Relaxed crystal structures

Hf2CuGa3 (Cm), relaxed in r2SCAN:
{"group": "Cm", "cell": {"a": 9.849, "b": 4.072, "c": 6.477, "beta": 130.9}, "sites": [["Hf", "2a", 0, 0, 0], ["Hf", "2a", 0.0971, 0, 0.6017], ["Cu", "2a", 0.3816, 0, 0.1953], ["Ga", "2a", 0.388, 0, 0.5972], ["Ga", "2a", 0.6946, 0, 0.4135], ["Ga", "2a", 0.7198, 0, 0.0149]]}

Hf2CuGa3 (P3m1), relaxed in r2SCAN:
{"group": "P3m1", "cell": {"a": 4.249, "c": 6.284}, "sites": [["Hf", "1a", 0, 0, 0.245], ["Hf", "1a", 0, 0, 0.755], ["Cu", "1b", "1/3", "2/3", 0.0231], ["Ga", "1c", "2/3", "1/3", 0.9946], ["Ga", "1b", "1/3", "2/3", 0.4841], ["Ga", "1c", "2/3", "1/3", 0.5121]]}

HfZnGa (P-6m2), relaxed in r2SCAN:
{"group": "P-6m2", "cell": {"a": 4.253, "c": 3.173}, "sites": [["Hf", "1a", 0, 0, 0], ["Zn", "1d", "1/3", "2/3", 0.5], ["Ga", "1f", "2/3", "1/3", 0.5]]}

HfZnGa (P-6m2), relaxed in PBEsol:
{"group": "P-6m2", "cell": {"a": 4.238, "c": 3.143}, "sites": [["Hf", "1a", 0, 0, 0], ["Zn", "1d", "1/3", "2/3", 0.5], ["Ga", "1f", "2/3", "1/3", 0.5]]}

Ag2HfIn (Fm-3m), relaxed in r2SCAN:
{"group": "Fm-3m", "cell": {"a": 6.722}, "sites": [["Ag", "8c", 0.25, 0.25, 0.25], ["Hf", "4a", 0, 0, 0], ["In", "4b", 0.5, 0.5, 0.5]]}

Hf3Co2In3 (P-62m), relaxed in PBEsol:
{"group": "P-62m", "cell": {"a": 7.165, "c": 3.232}, "sites": [["Hf", "3f", 0.425, 0, 0], ["Co", "2d", "1/3", "2/3", 0.5], ["In", "3g", 0.7646, 0, 0.5]]}
